Relaxed crystal structures

Nd8TaO4(AsO4)7 (P1), relaxed in r2SCAN:
{"group": "P1", "cell": {"a": 13.472, "b": 7.163, "c": 8.276, "alpha": 90.55, "beta": 126.06, "gamma": 89.52}, "sites": [["Nd", "1a", 0.0925, 0.152, 0.2813], ["Nd", "1a", 0.5967, 0.1484, 0.2851], ["Nd", "1a", 0.4135, 0.6497, 0.221], ["Nd", "1a", 0.9052, 0.6416, 0.222], ["Nd", "1a", 0.4176, 0.8466, 0.7286], ["Nd", "1a", 0.9112, 0.8522, 0.7221], ["Nd", "1a", 0.0994, 0.343, 0.7863], ["Nd", "1a", 0.5974, 0.3428, 0.7816], ["Ta", "1a", 0.1641, 0.6683, 0.2187], ["As", "1a", 0.6576, 0.6562, 0.2014], ["As", "1a", 0.3496, 0.1576, 0.3073], ["As", "1a", 0.8477, 0.1547, 0.3046], ["As", "1a", 0.3504, 0.3315, 0.8046], ["As", "1a", 0.8493, 0.3432, 0.8029], ["As", "1a", 0.1573, 0.8281, 0.6884], ["As", "1a", 0.6631, 0.8305, 0.7031], ["O", "1a", 0.0582, 0.6478, 0.6103], ["O", "1a", 0.5696, 0.6435, 0.614], ["O", "1a", 0.4541, 0.1546, 0.8973], ["O", "1a", 0.9525, 0.1667, 0.8885], ["O", "1a", 0.451, 0.3369, 0.3957], ["O", "1a", 0.9485, 0.3341, 0.3979], ["O", "1a", 0.0554, 0.8644, 0.0955], ["O", "1a", 0.5565, 0.8365, 0.1154], ["O", "1a", 0.0883, -0.0016, 0.7325], ["O", "1a", 0.5912, -0.0051, 0.7483], ["O", "1a", 0.4142, 0.4968, 0.7483], ["O", "1a", 0.9194, 0.5104, 0.7612], ["O", "1a", 0.4174, 0.9942, 0.2532], ["O", "1a", 0.9175, 0.9892, 0.2571], ["O", "1a", 0.0815, 0.4868, 0.2568], ["O", "1a", 0.5895, 0.4907, 0.2477], ["O", "1a", 0.185, 0.5962, 0.0272], ["O", "1a", 0.6733, 0.6036, 0.0175], ["O", "1a", 0.3303, 0.1037, 0.4861], ["O", "1a", 0.8257, 0.0978, 0.4788], ["O", "1a", 0.3316, 0.3918, 0.9828], ["O", "1a", 0.8276, 0.3902, 0.9813], ["O", "1a", 0.1729, 0.8662, 0.4998], ["O", "1a", 0.6816, 0.8939, 0.5261], ["O", "1a", 0.2026, 0.2102, 0.1208], ["O", "1a", 0.7015, 0.2084, 0.117], ["O", "1a", 0.3293, 0.7215, 0.4057], ["O", "1a", 0.805, 0.7035, 0.3873], ["O", "1a", 0.3052, 0.7892, 0.8784], ["O", "1a", 0.8105, 0.7865, 0.8928], ["O", "1a", 0.204, 0.2707, 0.623], ["O", "1a", 0.7031, 0.2887, 0.6163]]}

Nd8BiO4(AsO4)7 (P1), relaxed in r2SCAN:
{"group": "P1", "cell": {"a": 13.57, "b": 7.166, "c": 8.324, "alpha": 90.48, "beta": 126.39, "gamma": 89.55}, "sites": [["Nd", "1a", 0.0895, 0.155, 0.279], ["Nd", "1a", 0.5929, 0.1614, 0.2825], ["Nd", "1a", 0.4124, 0.6632, 0.2135], ["Nd", "1a", 0.8977, 0.6593, 0.2164], ["Nd", "1a", 0.4154, 0.859, 0.7292], ["Nd", "1a", 0.9069, 0.8647, 0.7208], ["Nd", "1a", 0.0982, 0.3603, 0.7821], ["Nd", "1a", 0.5945, 0.3573, 0.7777], ["Bi", "1a", 0.1631, 0.6665, 0.2218], ["As", "1a", 0.6541, 0.6682, 0.1991], ["As", "1a", 0.3448, 0.1713, 0.3024], ["As", "1a", 0.8436, 0.1699, 0.3042], ["As", "1a", 0.3482, 0.3422, 0.8023], ["As", "1a", 0.8459, 0.3554, 0.8036], ["As", "1a", 0.1556, 0.8415, 0.6901], ["As", "1a", 0.6581, 0.8459, 0.6983], ["O", "1a", 0.0548, 0.6629, 0.6032], ["O", "1a", 0.5665, 0.6573, 0.6098], ["O", "1a", 0.4507, 0.1643, 0.8921], ["O", "1a", 0.9455, 0.1741, 0.8907], ["O", "1a", 0.4482, 0.3475, 0.3959], ["O", "1a", 0.9424, 0.351, 0.3975], ["O", "1a", 0.0432, 0.8735, 0.0896], ["O", "1a", 0.5528, 0.848, 0.1149], ["O", "1a", 0.0883, 0.0119, 0.7361], ["O", "1a", 0.586, 0.0095, 0.7423], ["O", "1a", 0.4117, 0.508, 0.7478], ["O", "1a", 0.9202, 0.5205, 0.7683], ["O", "1a", 0.4093, 1.0092, 0.2423], ["O", "1a", 0.9136, 1.0045, 0.2583], ["O", "1a", 0.0637, 0.4869, 0.2479], ["O", "1a", 0.5865, 0.5013, 0.2432], ["O", "1a", 0.1877, 0.6192, 1.0114], ["O", "1a", 0.6679, 0.6203, 0.0137], ["O", "1a", 0.3237, 0.1072, 0.4756], ["O", "1a", 0.822, 0.1099, 0.4772], ["O", "1a", 0.3318, 0.3989, 0.9826], ["O", "1a", 0.8193, 0.4067, 0.9744], ["O", "1a", 0.173, 0.8823, 0.5047], ["O", "1a", 0.6763, 0.9083, 0.5219], ["O", "1a", 0.1985, 0.2364, 0.1213], ["O", "1a", 0.6974, 0.2217, 0.115], ["O", "1a", 0.3392, 0.7213, 0.4142], ["O", "1a", 0.8008, 0.7144, 0.3865], ["O", "1a", 0.304, 0.7991, 0.8754], ["O", "1a", 0.8047, 0.8022, 0.8885], ["O", "1a", 0.2015, 0.2862, 0.6188], ["O", "1a", 0.7003, 0.3039, 0.6124]]}

Nd15Bi2O4(AsO4)15 (P1), relaxed in r2SCAN:
{"group": "P1", "cell": {"a": 13.49, "b": 14.293, "c": 8.322, "alpha": 90.25, "beta": 126.41, "gamma": 89.73}, "sites": [["Nd", "1a", 0.0925, 0.074, 0.2813], ["Nd", "1a", 0.0916, 0.58, 0.2767], ["Nd", "1a", 0.5916, 0.0764, 0.2766], ["Nd", "1a", 0.5965, 0.5809, 0.2836], ["Nd", "1a", 0.4143, 0.3305, 0.2129], ["Bi", "1a", 0.3964, 0.8235, 0.206], ["Nd", "1a", 0.8992, 0.3279, 0.2137], ["Nd", "1a", 0.9061, 0.8281, 0.2196], ["Nd", "1a", 0.4171, 0.4296, 0.7305], ["Nd", "1a", 0.411, 0.9268, 0.7177], ["Nd", "1a", 0.9103, 0.4292, 0.7212], ["Nd", "1a", 0.9054, 0.9286, 0.7171], ["Nd", "1a", 0.0983, 0.1792, 0.7808], ["Nd", "1a", 0.0919, 0.6748, 0.7774], ["Nd", "1a", 0.5935, 0.1777, 0.7748], ["Nd", "1a", 0.5957, 0.6778, 0.7817], ["Bi", "1a", 0.1647, 0.3321, 0.2222], ["As", "1a", 0.1562, 0.8326, 0.198], ["As", "1a", 0.6551, 0.3329, 0.1978], ["As", "1a", 0.6565, 0.8335, 0.1968], ["As", "1a", 0.3438, 0.0857, 0.2988], ["As", "1a", 0.3464, 0.5837, 0.3023], ["As", "1a", 0.8436, 0.0831, 0.3017], ["As", "1a", 0.8469, 0.5833, 0.3024], ["As", "1a", 0.3476, 0.1705, 0.7999], ["As", "1a", 0.347, 0.6721, 0.8028], ["As", "1a", 0.8456, 0.1726, 0.8027], ["As", "1a", 0.8472, 0.6755, 0.8014], ["As", "1a", 0.1568, 0.4199, 0.6878], ["As", "1a", 0.1571, 0.9206, 0.6996], ["As", "1a", 0.6604, 0.4225, 0.6972], ["As", "1a", 0.6548, 0.9217, 0.6958], ["O", "1a", 0.0558, 0.3302, 0.6006], ["O", "1a", 0.0562, 0.8303, 0.6105], ["O", "1a", 0.5691, 0.3276, 0.6056], ["O", "1a", 0.5538, 0.8326, 0.6202], ["O", "1a", 0.4487, 0.0806, 0.8862], ["O", "1a", 0.4495, 0.5826, 0.8964], ["O", "1a", 0.9438, 0.0803, 0.8949], ["O", "1a", 0.9491, 0.5858, 0.8845], ["O", "1a", 0.4464, 0.1748, 0.3934], ["O", "1a", 0.445, 0.6763, 0.3902], ["O", "1a", 0.9438, 0.1733, 0.3965], ["O", "1a", 0.9475, 0.6739, 0.3907], ["O", "1a", 0.0433, 0.4355, 0.0925], ["O", "1a", 0.0569, 0.9238, 0.1035], ["O", "1a", 0.5536, 0.4229, 0.1167], ["O", "1a", 0.5616, 0.9272, 0.1003], ["O", "1a", 0.0902, 0.004, 0.751], ["O", "1a", 0.0874, 0.5044, 0.7313], ["O", "1a", 0.5872, 0.007, 0.7414], ["O", "1a", 0.5876, 0.5039, 0.7412], ["O", "1a", 0.4115, 0.2545, 0.746], ["O", "1a", 0.4153, 0.7541, 0.7548], ["O", "1a", 0.9209, 0.2549, 0.7667], ["O", "1a", 0.9178, 0.7582, 0.7584], ["O", "1a", 0.4182, 0.5042, 0.253], ["O", "1a", 0.4069, 1.0041, 0.238], ["O", "1a", 0.9171, 0.5002, 0.2583], ["O", "1a", 0.9133, 1.0002, 0.2542], ["O", "1a", 0.065, 0.2407, 0.2469], ["O", "1a", 0.0859, 0.7513, 0.2435], ["O", "1a", 0.588, 0.2484, 0.2424], ["O", "1a", 0.584, 0.7512, 0.2365], ["O", "1a", 0.1867, 0.3107, 0.0081], ["O", "1a", 0.1796, 0.8024, 0.0241], ["O", "1a", 0.6676, 0.311, 0.0103], ["O", "1a", 0.6803, 0.8015, 0.0256], ["O", "1a", 0.3237, 0.0524, 0.473], ["O", "1a", 0.3278, 0.5566, 0.4809], ["O", "1a", 0.8225, 0.0522, 0.4754], ["O", "1a", 0.8286, 0.5576, 0.4815], ["O", "1a", 0.332, 0.1981, 0.9815], ["O", "1a", 0.3246, 0.6997, 0.9787], ["O", "1a", 0.8182, 0.202, 0.9709], ["O", "1a", 0.8301, 0.6983, 0.9834], ["O", "1a", 0.1762, 0.442, 0.5053], ["O", "1a", 0.1754, 0.9473, 0.5207], ["O", "1a", 0.6823, 0.4555, 0.5254], ["O", "1a", 0.6723, 0.9476, 0.5159], ["O", "1a", 0.1965, 0.1194, 0.1204], ["O", "1a", 0.1984, 0.6068, 0.1133], ["O", "1a", 0.6976, 0.1114, 0.1138], ["O", "1a", 0.6988, 0.6059, 0.1134], ["O", "1a", 0.3408, 0.3631, 0.4132], ["O", "1a", 0.3036, 0.8561, 0.3857], ["O", "1a", 0.8026, 0.3567, 0.3852], ["O", "1a", 0.8043, 0.8561, 0.3875], ["O", "1a", 0.3055, 0.3998, 0.8764], ["O", "1a", 0.3055, 0.894, 0.8849], ["O", "1a", 0.8073, 0.4002, 0.8885], ["O", "1a", 0.8028, 0.8962, 0.8833], ["O", "1a", 0.1997, 0.1449, 0.6153], ["O", "1a", 0.2003, 0.6439, 0.6172], ["O", "1a", 0.6997, 0.1468, 0.61], ["O", "1a", 0.6989, 0.6531, 0.6134]]}

Nd8BiO4(AsO4)7 (P1), relaxed in HSE06:
{"group": "P1", "cell": {"a": 13.608, "b": 7.174, "c": 8.318, "alpha": 90.44, "beta": 126.47, "gamma": 89.65}, "sites": [["Nd", "1a", 0.0895, 0.155, 0.279], ["Nd", "1a", 0.5934, 0.1604, 0.2836], ["Nd", "1a", 0.4093, 0.6626, 0.2144], ["Nd", "1a", 0.8949, 0.6576, 0.2186], ["Nd", "1a", 0.4109, 0.8615, 0.7282], ["Nd", "1a", 0.9026, 0.8672, 0.7216], ["Nd", "1a", 0.0988, 0.3619, 0.7823], ["Nd", "1a", 0.5945, 0.3597, 0.7781], ["Bi", "1a", 0.1596, 0.6668, 0.2192], ["As", "1a", 0.6516, 0.6672, 0.1995], ["As", "1a", 0.3437, 0.1709, 0.3031], ["As", "1a", 0.8424, 0.1691, 0.3047], ["As", "1a", 0.3473, 0.3436, 0.8033], ["As", "1a", 0.8449, 0.3578, 0.8049], ["As", "1a", 0.1531, 0.8434, 0.6897], ["As", "1a", 0.6557, 0.8475, 0.6999], ["O", "1a", 0.0547, 0.6632, 0.6032], ["O", "1a", 0.5651, 0.659, 0.6096], ["O", "1a", 0.4472, 0.1645, 0.8938], ["O", "1a", 0.9421, 0.1755, 0.8921], ["O", "1a", 0.445, 0.3481, 0.3972], ["O", "1a", 0.9395, 0.351, 0.399], ["O", "1a", 0.0437, 0.8748, 0.0892], ["O", "1a", 0.5521, 0.8472, 0.115], ["O", "1a", 0.0857, 0.0117, 0.7351], ["O", "1a", 0.5835, 0.0091, 0.7431], ["O", "1a", 0.4121, 0.5076, 0.7513], ["O", "1a", 0.9195, 0.5216, 0.7714], ["O", "1a", 0.4093, 0.0101, 0.2462], ["O", "1a", 0.9126, 0.0058, 0.2596], ["O", "1a", 0.0624, 0.489, 0.2477], ["O", "1a", 0.5834, 0.5019, 0.2424], ["O", "1a", 0.1867, 0.6157, 0.0147], ["O", "1a", 0.6676, 0.6172, 0.0177], ["O", "1a", 0.3216, 0.1064, 0.4744], ["O", "1a", 0.8197, 0.1074, 0.4753], ["O", "1a", 0.3291, 0.4027, 0.9803], ["O", "1a", 0.8174, 0.4101, 0.9736], ["O", "1a", 0.1708, 0.886, 0.506], ["O", "1a", 0.6751, 0.9121, 0.526], ["O", "1a", 0.1982, 0.2336, 0.1207], ["O", "1a", 0.6971, 0.2211, 0.1156], ["O", "1a", 0.3335, 0.7214, 0.4129], ["O", "1a", 0.7975, 0.7138, 0.3876], ["O", "1a", 0.3007, 0.801, 0.8753], ["O", "1a", 0.8015, 0.8034, 0.89], ["O", "1a", 0.2013, 0.2885, 0.6188], ["O", "1a", 0.7002, 0.3065, 0.6129]]}

Nd8PaO4(AsO4)7 (P1), relaxed in r2SCAN:
{"group": "P1", "cell": {"a": 13.655, "b": 7.135, "c": 8.338, "alpha": 90.35, "beta": 127.16, "gamma": 87.97}, "sites": [["Nd", "1a", 0.0895, 0.155, 0.279], ["Nd", "1a", 0.6039, 0.1989, 0.2912], ["Nd", "1a", 0.415, 0.7142, 0.2217], ["Nd", "1a", 0.905, 0.6821, 0.2231], ["Nd", "1a", 0.4269, 0.9073, 0.7443], ["Nd", "1a", 0.9195, 0.8813, 0.7521], ["Nd", "1a", 0.106, 0.3951, 0.7963], ["Nd", "1a", 0.5952, 0.3933, 0.7862], ["Pa", "1a", 0.1952, 0.6494, 0.2924], ["As", "1a", 0.6595, 0.7063, 0.2125], ["As", "1a", 0.3476, 0.2158, 0.3179], ["As", "1a", 0.8531, 0.1979, 0.3275], ["As", "1a", 0.3442, 0.3826, 0.7954], ["As", "1a", 0.8438, 0.3761, 0.8109], ["As", "1a", 0.1639, 0.8745, 0.7056], ["As", "1a", 0.6624, 0.8788, 0.7045], ["O", "1a", 0.0713, 0.689, 0.6206], ["O", "1a", 0.5717, 0.6932, 0.6191], ["O", "1a", 0.4653, 0.2262, 0.897], ["O", "1a", 0.9402, 0.1841, 0.9073], ["O", "1a", 0.4235, 0.4197, 0.3996], ["O", "1a", 0.9448, 0.3825, 0.4184], ["O", "1a", 0.052, 0.8578, 0.1226], ["O", "1a", 0.5588, 0.8945, 0.127], ["O", "1a", 0.0886, 0.04, 0.7425], ["O", "1a", 0.5901, 0.0477, 0.7465], ["O", "1a", 0.3746, 0.5573, 0.6932], ["O", "1a", 0.9169, 0.5329, 0.7694], ["O", "1a", 0.427, 0.0721, 0.2699], ["O", "1a", 0.9235, 0.0308, 0.2808], ["O", "1a", 0.0611, 0.4895, 0.2466], ["O", "1a", 0.5928, 0.5438, 0.2596], ["O", "1a", 0.1961, 0.6413, 0.0425], ["O", "1a", 0.6551, 0.6577, 0.0087], ["O", "1a", 0.3302, 0.1617, 0.497], ["O", "1a", 0.8291, 0.1346, 0.496], ["O", "1a", 0.3375, 0.4469, 0.9834], ["O", "1a", 0.8149, 0.4394, 0.9759], ["O", "1a", 0.186, 0.8986, 0.5233], ["O", "1a", 0.6844, 0.9342, 0.5323], ["O", "1a", 0.1964, 0.2568, 0.1254], ["O", "1a", 0.7062, 0.2539, 0.1301], ["O", "1a", 0.3386, 0.8132, 0.4031], ["O", "1a", 0.8083, 0.7444, 0.3929], ["O", "1a", 0.3148, 0.8567, 0.8993], ["O", "1a", 0.8089, 0.8323, 0.9031], ["O", "1a", 0.2036, 0.2953, 0.6329], ["O", "1a", 0.6969, 0.3286, 0.6184]]}

Nd8PoO3(AsO4)7F (P1), relaxed in r2SCAN:
{"group": "P1", "cell": {"a": 13.637, "b": 7.143, "c": 8.336, "alpha": 90.02, "beta": 126.9, "gamma": 88.34}, "sites": [["Nd", "1a", 0.0895, 0.155, 0.279], ["Nd", "1a", 0.5937, 0.2043, 0.2875], ["Nd", "1a", 0.4082, 0.7247, 0.2232], ["Nd", "1a", 0.8909, 0.6946, 0.218], ["Nd", "1a", 0.4112, 0.9153, 0.7334], ["Nd", "1a", 0.9039, 0.8854, 0.7387], ["Nd", "1a", 0.094, 0.4045, 0.7861], ["Nd", "1a", 0.5828, 0.4024, 0.783], ["Po", "1a", 0.1828, 0.6601, 0.269], ["As", "1a", 0.6504, 0.7129, 0.2108], ["As", "1a", 0.3403, 0.228, 0.3127], ["As", "1a", 0.8426, 0.2084, 0.3227], ["As", "1a", 0.3369, 0.3973, 0.7971], ["As", "1a", 0.8335, 0.3775, 0.8103], ["As", "1a", 0.1532, 0.8888, 0.7074], ["As", "1a", 0.6503, 0.8891, 0.7025], ["O", "1a", 0.0577, 0.7059, 0.6146], ["O", "1a", 0.556, 0.7073, 0.6196], ["O", "1a", 0.4489, 0.2258, 0.8972], ["O", "1a", 0.929, 0.1839, 0.9083], ["O", "1a", 0.4195, 0.4285, 0.3905], ["O", "1a", 0.929, 0.3991, 0.4159], ["O", "1a", 0.0389, 0.8458, 0.1317], ["O", "1a", 0.5478, 0.8973, 0.1206], ["O", "1a", 0.0782, 0.0544, 0.7438], ["O", "1a", 0.5795, 0.0583, 0.7449], ["O", "1a", 0.3903, 0.5679, 0.7281], ["O", "1a", 0.9093, 0.5343, 0.7724], ["O", "1a", 0.4191, 1.08, 0.2677], ["O", "1a", 0.9167, 1.0462, 0.2794], ["F", "1a", 0.0252, 0.4696, 0.2199], ["O", "1a", 0.5835, 0.549, 0.257], ["O", "1a", 0.1759, 0.6602, 1.0241], ["O", "1a", 0.6596, 0.662, 0.0217], ["O", "1a", 0.3258, 0.1821, 0.4971], ["O", "1a", 0.8188, 0.1398, 0.4913], ["O", "1a", 0.3224, 0.4583, 0.9779], ["O", "1a", 0.7992, 0.4507, 0.9655], ["O", "1a", 0.1801, 0.9262, 0.5343], ["O", "1a", 0.6703, 0.9365, 0.5255], ["O", "1a", 0.1885, 0.2622, 0.1196], ["O", "1a", 0.6951, 0.2572, 0.1252], ["O", "1a", 0.3177, 0.8391, 0.3849], ["O", "1a", 0.7979, 0.7568, 0.3953], ["O", "1a", 0.3026, 0.8612, 0.9013], ["O", "1a", 0.7974, 0.843, 0.8974], ["O", "1a", 0.1922, 0.3323, 0.6157], ["O", "1a", 0.6877, 0.3307, 0.6151]]}

Nd8PoO3(AsO4)7F (P1), relaxed in r2SCAN:
{"group": "P1", "cell": {"a": 13.618, "b": 7.154, "c": 6.914, "alpha": 88.43, "beta": 74.49, "gamma": 88.41}, "sites": [["Nd", "1a", 0.956, 0.11, 0.273], ["Nd", "1a", 0.4545, 0.1548, 0.2733], ["Nd", "1a", 0.3037, 0.6719, 0.2187], ["Nd", "1a", 0.7892, 0.6426, 0.2015], ["Nd", "1a", 0.0487, 0.8508, 0.7397], ["Nd", "1a", 0.5461, 0.8501, 0.7138], ["Nd", "1a", 0.2055, 0.3602, 0.7865], ["Nd", "1a", 0.6996, 0.3435, 0.764], ["Po", "1a", 0.0517, 0.6133, 0.2711], ["As", "1a", 0.5535, 0.6623, 0.1941], ["As", "1a", 0.1895, 0.176, 0.3156], ["As", "1a", 0.6901, 0.1565, 0.2966], ["As", "1a", 0.9385, 0.3312, 0.7873], ["As", "1a", 0.4436, 0.3419, 0.7968], ["As", "1a", 0.8074, 0.828, 0.689], ["As", "1a", 0.3065, 0.8464, 0.7012], ["O", "1a", 0.7583, 0.6484, 0.5929], ["O", "1a", 0.2564, 0.6588, 0.6228], ["O", "1a", 0.9856, 0.1462, 0.8975], ["O", "1a", 0.505, 0.161, 0.882], ["O", "1a", 0.233, 0.3716, 0.3966], ["O", "1a", 0.7309, 0.3469, 0.3878], ["O", "1a", 0.9845, 0.8036, 0.123], ["O", "1a", 0.4931, 0.8431, 0.1071], ["O", "1a", 0.716, -0.0026, 0.7186], ["O", "1a", 0.2116, 0.0099, 0.7503], ["O", "1a", 0.0313, 0.4949, 0.7402], ["O", "1a", 0.5336, 0.5074, 0.7389], ["O", "1a", 0.2905, 0.0263, 0.2593], ["O", "1a", 0.7852, 0.9939, 0.2623], ["F", "1a", 0.9272, 0.4242, 0.1905], ["O", "1a", 0.4639, 0.4969, 0.2527], ["O", "1a", 0.17, 0.6077, 0.0287], ["O", "1a", 0.6571, 0.607, 0.0052], ["O", "1a", 0.0833, 0.1203, 0.4969], ["O", "1a", 0.5806, 0.0988, 0.4699], ["O", "1a", 0.8251, 0.4021, 0.9405], ["O", "1a", 0.3401, 0.4, 0.9841], ["O", "1a", 0.9232, 0.8686, 0.5236], ["O", "1a", 0.4127, 0.8965, 0.5163], ["O", "1a", 0.134, 0.2188, 0.1236], ["O", "1a", 0.6408, 0.1982, 0.1], ["O", "1a", 0.1341, 0.7748, 0.3942], ["O", "1a", 0.6098, 0.7169, 0.3735], ["O", "1a", 0.8532, 0.7947, 0.8895], ["O", "1a", 0.3621, 0.8068, 0.889], ["O", "1a", 0.8932, 0.2794, 0.5894], ["O", "1a", 0.3865, 0.2863, 0.6174]]}

Nd8As7AtO32 (P1), relaxed in r2SCAN:
{"group": "P1", "cell": {"a": 13.563, "b": 7.154, "c": 6.939, "alpha": 88.34, "beta": 74.14, "gamma": 88.34}, "sites": [["Nd", "1a", 0.956, 0.11, 0.273], ["Nd", "1a", 0.4592, 0.1227, 0.2789], ["Nd", "1a", 0.3087, 0.6387, 0.224], ["Nd", "1a", 0.7962, 0.6072, 0.1996], ["Nd", "1a", 0.0564, 0.8281, 0.7307], ["Nd", "1a", 0.5517, 0.8166, 0.7175], ["Nd", "1a", 0.2068, 0.324, 0.7885], ["Nd", "1a", 0.7055, 0.3104, 0.7675], ["At", "1a", 0.0484, 0.6011, 0.27], ["As", "1a", 0.5589, 0.6295, 0.197], ["As", "1a", 0.1964, 0.1444, 0.3142], ["As", "1a", 0.6973, 0.1201, 0.297], ["As", "1a", 0.9456, 0.3089, 0.7899], ["As", "1a", 0.4476, 0.3099, 0.8001], ["As", "1a", 0.8143, 0.7964, 0.6867], ["As", "1a", 0.3117, 0.8136, 0.7048], ["O", "1a", 0.7643, 0.6159, 0.5946], ["O", "1a", 0.2579, 0.6268, 0.6342], ["O", "1a", 0.9983, 0.1273, 0.8941], ["O", "1a", 0.5088, 0.1294, 0.8871], ["O", "1a", 0.2425, 0.3364, 0.3975], ["O", "1a", 0.7463, 0.304, 0.3849], ["O", "1a", 1.0016, 0.8027, 0.1167], ["O", "1a", 0.4985, 0.8105, 0.1104], ["O", "1a", 0.7217, -0.0351, 0.7212], ["O", "1a", 0.2178, -0.0202, 0.7482], ["O", "1a", 0.0376, 0.474, 0.7271], ["O", "1a", 0.5392, 0.474, 0.7403], ["O", "1a", 0.2978, -0.0066, 0.2611], ["O", "1a", 0.792, 0.9559, 0.2568], ["O", "1a", 0.9497, 0.4296, 0.181], ["O", "1a", 0.4689, 0.4637, 0.2554], ["O", "1a", 0.1691, 0.5687, 0.0432], ["O", "1a", 0.6626, 0.5743, 0.0064], ["O", "1a", 0.0882, 0.0951, 0.496], ["O", "1a", 0.5874, 0.067, 0.474], ["O", "1a", 0.8304, 0.3664, 0.949], ["O", "1a", 0.3428, 0.3732, 0.9833], ["O", "1a", 0.9284, 0.844, 0.5149], ["O", "1a", 0.4189, 0.8596, 0.5191], ["O", "1a", 0.1424, 0.1834, 0.1225], ["O", "1a", 0.6464, 0.1672, 0.1043], ["O", "1a", 0.1427, 0.7466, 0.3925], ["O", "1a", 0.6148, 0.6808, 0.3768], ["O", "1a", 0.8627, 0.7616, 0.8836], ["O", "1a", 0.3657, 0.7755, 0.894], ["O", "1a", 0.8975, 0.2538, 0.5976], ["O", "1a", 0.3912, 0.2517, 0.6215]]}

Nd8PoO3(AsO4)7F (P1), relaxed in r2SCAN:
{"group": "P1", "cell": {"a": 6.809, "b": 7.15, "c": 16.638, "alpha": 90.18, "beta": 126.73, "gamma": 88.17}, "sites": [["Nd", "1a", 0.185, 0.11, 0.1365], ["Nd", "1a", 0.1614, 0.1567, 0.6376], ["Nd", "1a", 0.7823, 0.6689, 0.0993], ["Nd", "1a", 0.7825, 0.6487, 0.6093], ["Nd", "1a", 0.8279, 0.8683, 0.3651], ["Nd", "1a", 0.7936, 0.8389, 0.861], ["Nd", "1a", 0.1639, 0.3574, 0.3866], ["Nd", "1a", 0.1689, 0.3551, 0.8882], ["Po", "1a", 0.3609, 0.6137, 0.1361], ["As", "1a", 0.2853, 0.6669, 0.598], ["As", "1a", 0.6775, 0.1831, 0.1542], ["As", "1a", 0.6671, 0.1598, 0.6515], ["As", "1a", 0.6573, 0.3501, 0.393], ["As", "1a", 0.6645, 0.3299, 0.9005], ["As", "1a", 0.3183, 0.8374, 0.353], ["As", "1a", 0.2757, 0.8456, 0.8422], ["O", "1a", 0.1278, 0.6568, 0.3056], ["O", "1a", 0.0834, 0.6639, 0.8021], ["O", "1a", 0.8772, 0.1754, 0.4447], ["O", "1a", 0.8595, 0.1388, 0.9476], ["O", "1a", 0.8169, 0.39, 0.1946], ["O", "1a", 0.865, 0.3384, 0.6953], ["O", "1a", 0.0693, 0.8, 0.0654], ["O", "1a", 0.1053, 0.8639, 0.5533], ["O", "1a", 0.1687, 0.009, 0.3693], ["O", "1a", 0.1368, 0.0094, 0.8674], ["O", "1a", 0.7752, 0.5185, 0.3625], ["O", "1a", 0.8085, 0.4901, 0.8795], ["O", "1a", 0.8376, 0.0341, 0.1332], ["O", "1a", 0.8073, 0.9939, 0.6281], ["F", "1a", 0.0433, 0.4205, 0.103], ["O", "1a", 0.1367, 0.5097, 0.6173], ["O", "1a", 0.3331, 0.6105, 0.0104], ["O", "1a", 0.3103, 0.6134, 0.5046], ["O", "1a", 0.6534, 0.1313, 0.2475], ["O", "1a", 0.6212, 0.0961, 0.7369], ["O", "1a", 0.6197, 0.4044, 0.4826], ["O", "1a", 0.5965, 0.405, 0.978], ["O", "1a", 0.3725, 0.8831, 0.2675], ["O", "1a", 0.3165, 0.8912, 0.7536], ["O", "1a", 0.3744, 0.2104, 0.057], ["O", "1a", 0.375, 0.2233, 0.5563], ["O", "1a", 0.6329, 0.7896, 0.1896], ["O", "1a", 0.582, 0.6976, 0.6932], ["O", "1a", 0.6118, 0.7985, 0.4516], ["O", "1a", 0.5733, 0.8017, 0.9375], ["O", "1a", 0.3673, 0.2913, 0.2998], ["O", "1a", 0.3732, 0.2836, 0.803]]}
